Relaxed structures: Fm-3m SnTe(100) on Pnma BaSi2O5(100)

5 cells of SnTe(100) on 3 of BaSi2O5(100), with [011] along [001]; the film is strained by +2.5% and +2.2% in the plane and −0.2% along its normal. The learned potential PET-MAD placed the film on the substrate, for up to three pairs of terminations. DFT then relaxed up to 6 Å on each side of the interface, with the rest of the substrate held and the rest of the film rigid, and the same atoms of each slab alone.

The interface (18 Ba, 90 O, 36 Si, 35 Sn and 35 Te atoms), relaxed in r2SCAN+rVV10:
214
Lattice="4.5807 0 0 0 22.974 0 0 0 53.76" pbc="T T F"
Ba 3.262 1.917 6.598
Ba 3.262 9.575 6.598
Ba 3.262 17.233 6.598
O 1.184 0.407 6.944
O 1.185 3.424 6.946
O 1.184 8.065 6.944
O 1.185 11.082 6.946
O 1.184 15.723 6.944
O 1.185 18.74 6.946
O 0.204 5.745 7.918
O 0.204 13.403 7.918
O 0.204 21.061 7.918
Si 0.653 4.213 8.201
Si 0.653 7.277 8.2
Si 0.653 11.871 8.201
Si 0.653 14.935 8.2
Si 0.653 19.529 8.201
Si 0.653 22.593 8.2
O 3.881 0.405 8.728
O 3.877 3.428 8.727
O 3.881 8.063 8.728
O 3.877 11.086 8.727
O 3.881 15.721 8.728
O 3.877 18.744 8.727
O 1.592 7.214 9.548
O 1.592 14.872 9.548
O 1.592 22.53 9.548
O 1.588 4.273 9.552
O 1.588 11.931 9.552
O 1.588 19.589 9.552
Si 2.921 0.359 10.052
Si 2.919 3.472 10.052
Si 2.921 8.017 10.052
Si 2.919 11.13 10.052
Si 2.921 15.675 10.052
Si 2.919 18.788 10.052
O 2.478 1.915 10.332
O 2.478 9.573 10.332
O 2.478 17.231 10.332
O 3.498 4.107 11.372
O 3.498 7.38 11.372
O 3.498 11.765 11.372
O 3.498 15.038 11.372
O 3.498 19.423 11.372
O 3.498 22.696 11.372
Ba 0.996 5.744 11.942
Ba 0.996 13.402 11.942
Ba 0.996 21.059 11.942
Ba 3.584 1.915 13.117
Ba 3.584 9.572 13.117
Ba 3.584 17.23 13.117
O 1.083 0.278 13.688
O 1.083 3.551 13.688
O 1.083 7.936 13.688
O 1.083 11.209 13.688
O 1.083 15.594 13.688
O 1.083 18.867 13.688
O 2.148 5.744 14.709
O 2.148 13.402 14.709
O 2.148 21.059 14.709
Si 1.669 4.201 15.003
Si 1.669 7.286 15.003
Si 1.669 11.859 15.003
Si 1.669 14.944 15.003
Si 1.669 19.517 15.003
Si 1.669 22.602 15.003
O 2.99 0.453 15.5
O 2.99 3.376 15.5
O 2.99 8.111 15.5
O 2.99 11.034 15.5
O 2.99 15.769 15.5
O 2.99 18.692 15.5
O 0.7 4.282 16.319
O 0.7 7.205 16.319
O 0.7 11.94 16.319
O 0.7 14.863 16.319
O 0.7 19.598 16.319
O 0.7 22.521 16.319
Si 3.959 0.372 16.816
Si 3.959 3.457 16.816
Si 3.959 8.03 16.816
Si 3.959 11.115 16.816
Si 3.959 15.688 16.816
Si 3.959 18.773 16.816
O 4.438 1.915 17.11
O 4.438 9.572 17.11
O 4.438 17.23 17.11
O 3.373 4.107 18.131
O 3.373 7.38 18.131
O 3.373 11.765 18.131
O 3.373 15.038 18.131
O 3.373 19.423 18.131
O 3.373 22.696 18.131
Ba 1.294 5.744 18.701
Ba 1.294 13.402 18.701
Ba 1.294 21.059 18.701
Ba 3.287 1.915 19.877
Ba 3.287 9.572 19.877
Ba 3.287 17.23 19.877
O 1.12 3.482 20.376
O 1.184 7.974 20.4
O 1.118 15.637 20.427
O 1.099 18.894 20.428
O 1.31 0.202 20.548
O 1.32 11.243 20.553
O 0.149 5.741 21.334
O 0.267 13.417 21.574
Si 0.541 4.18 21.671
Si 0.603 7.28 21.695
O 0.266 21.056 21.749
Si 0.56 15.018 21.767
Si 0.544 19.44 21.798
Si 0.759 11.891 21.876
Si 0.821 22.587 21.926
O 3.753 3.427 22.14
O 3.851 8.078 22.194
O 3.703 15.69 22.156
O 3.69 18.743 22.167
O 4.053 11.048 22.429
O 4.198 0.51 22.571
O 1.466 4.228 23.003
O 1.569 7.159 23.005
O 1.918 22.455 23.15
O 1.767 12.02 23.183
O 1.402 15.206 23.152
O 1.387 19.148 23.167
Si 2.845 3.495 23.509
Si 2.888 7.994 23.522
Si 2.916 15.661 23.596
Si 2.906 18.712 23.613
O 2.349 9.532 23.718
Si 2.983 11.018 23.653
Si 3.074 0.489 23.755
O 2.413 1.955 23.81
O 2.866 17.184 24.139
O 3.4 4.295 24.736
O 3.386 14.624 24.692
O 3.357 19.736 24.727
O 3.474 7.33 24.815
O 3.545 11.471 25.091
Ba 0.943 20.968 25.147
Ba 0.931 5.682 25.247
O 3.532 22.914 25.191
Ba 0.993 13.533 25.362
Sn 3.531 10.007 26.772
Sn 3.457 0.45 27.501
Te 1.187 2.427 27.824
Te 1.236 11.432 28.145
Te 1.192 16.124 28.168
Sn 3.473 18.633 28.328
Sn 3.411 5.206 28.362
Te 1.169 7.202 28.375
Sn 3.43 14.146 28.402
Te 1.225 20.66 28.431
Sn 1.164 2.412 30.995
Te 3.474 0.087 31.245
Te 3.469 4.665 31.229
Sn 1.16 11.479 31.323
Te 3.475 13.8 31.279
Sn 1.169 16.237 31.3
Te 3.481 18.4 31.289
Sn 1.153 7.138 31.358
Te 3.469 9.254 31.367
Sn 1.17 20.988 31.384
Sn 3.471 0.085 34.5
Te 1.181 2.382 34.5
Sn 3.471 4.68 34.5
Te 1.181 6.977 34.5
Sn 3.471 9.275 34.5
Te 1.181 11.572 34.5
Sn 3.471 13.869 34.5
Te 1.181 16.167 34.5
Sn 3.471 18.464 34.5
Te 1.181 20.762 34.5
Te 3.471 0.085 37.661
Sn 1.181 2.382 37.661
Te 3.471 4.68 37.661
Sn 1.181 6.977 37.661
Te 3.471 9.275 37.661
Sn 1.181 11.572 37.661
Te 3.471 13.869 37.661
Sn 1.181 16.167 37.661
Te 3.471 18.464 37.661
Sn 1.181 20.762 37.661
Sn 3.471 0.085 40.822
Te 1.181 2.382 40.822
Sn 3.471 4.68 40.822
Te 1.181 6.977 40.822
Sn 3.471 9.275 40.822
Te 1.181 11.572 40.822
Sn 3.471 13.869 40.822
Te 1.181 16.167 40.822
Sn 3.471 18.464 40.822
Te 1.181 20.762 40.822
Sn 1.175 2.393 44.118
Te 3.449 4.553 44.078
Sn 1.175 6.988 44.118
Te 3.449 9.148 44.078
Sn 1.175 11.583 44.118
Te 3.449 13.743 44.078
Sn 1.175 16.178 44.118
Te 3.449 18.338 44.078
Sn 1.175 20.772 44.118
Te 3.449 22.933 44.078
Sn 3.464 0.225 47.063
Te 1.165 2.244 47.126
Sn 3.464 4.82 47.063
Te 1.165 6.839 47.126
Sn 3.464 9.414 47.063
Te 1.165 11.434 47.126
Sn 3.464 14.009 47.063
Te 1.165 16.028 47.126
Sn 3.464 18.604 47.063
Te 1.165 20.623 47.126

The strained slab of Fm-3m SnTe(100) alone (35 Sn and 35 Te atoms), relaxed in r2SCAN+rVV10:
70
Lattice="4.5807 0 0 0 22.974 0 0 0 32" pbc="T T F"
Te 1.174 2.267 6.529
Te 1.176 6.862 6.529
Te 1.175 11.455 6.528
Te 1.175 16.048 6.528
Te 1.175 20.644 6.529
Sn 3.464 0.227 6.635
Sn 3.466 4.824 6.635
Sn 3.464 9.417 6.635
Sn 3.465 14.01 6.634
Sn 3.465 18.605 6.634
Sn 1.179 2.398 9.525
Sn 1.179 6.993 9.525
Sn 1.178 11.587 9.525
Sn 1.178 16.181 9.524
Sn 1.179 20.777 9.526
Te 3.467 4.582 9.592
Te 3.467 9.177 9.592
Te 3.467 13.772 9.592
Te 3.467 18.367 9.592
Te 3.467 22.961 9.593
Sn 3.474 0.079 12.838
Te 1.184 2.376 12.838
Sn 3.474 4.674 12.838
Te 1.184 6.971 12.838
Sn 3.474 9.269 12.838
Te 1.184 11.566 12.838
Sn 3.474 13.863 12.838
Te 1.184 16.161 12.838
Sn 3.474 18.458 12.838
Te 1.184 20.756 12.838
Te 3.474 0.079 15.999
Sn 1.184 2.376 15.999
Te 3.474 4.674 15.999
Sn 1.184 6.971 15.999
Te 3.474 9.269 15.999
Sn 1.184 11.566 15.999
Te 3.474 13.863 15.999
Sn 1.184 16.161 15.999
Te 3.474 18.458 15.999
Sn 1.184 20.756 15.999
Sn 3.474 0.079 19.161
Te 1.184 2.376 19.161
Sn 3.474 4.674 19.161
Te 1.184 6.971 19.161
Sn 3.474 9.269 19.161
Te 1.184 11.566 19.161
Sn 3.474 13.863 19.161
Te 1.184 16.161 19.161
Sn 3.474 18.458 19.161
Te 1.184 20.756 19.161
Te 3.453 4.547 22.416
Te 3.453 9.142 22.416
Te 3.453 13.737 22.416
Te 3.453 18.332 22.416
Te 3.453 22.927 22.416
Sn 1.178 2.387 22.456
Sn 1.178 6.982 22.456
Sn 1.178 11.577 22.456
Sn 1.178 16.172 22.456
Sn 1.178 20.766 22.456
Sn 3.467 0.219 25.401
Sn 3.467 4.814 25.401
Sn 3.467 9.408 25.401
Sn 3.467 14.003 25.401
Sn 3.467 18.598 25.401
Te 1.168 2.238 25.464
Te 1.168 6.833 25.464
Te 1.168 11.428 25.464
Te 1.168 16.023 25.464
Te 1.168 20.617 25.464
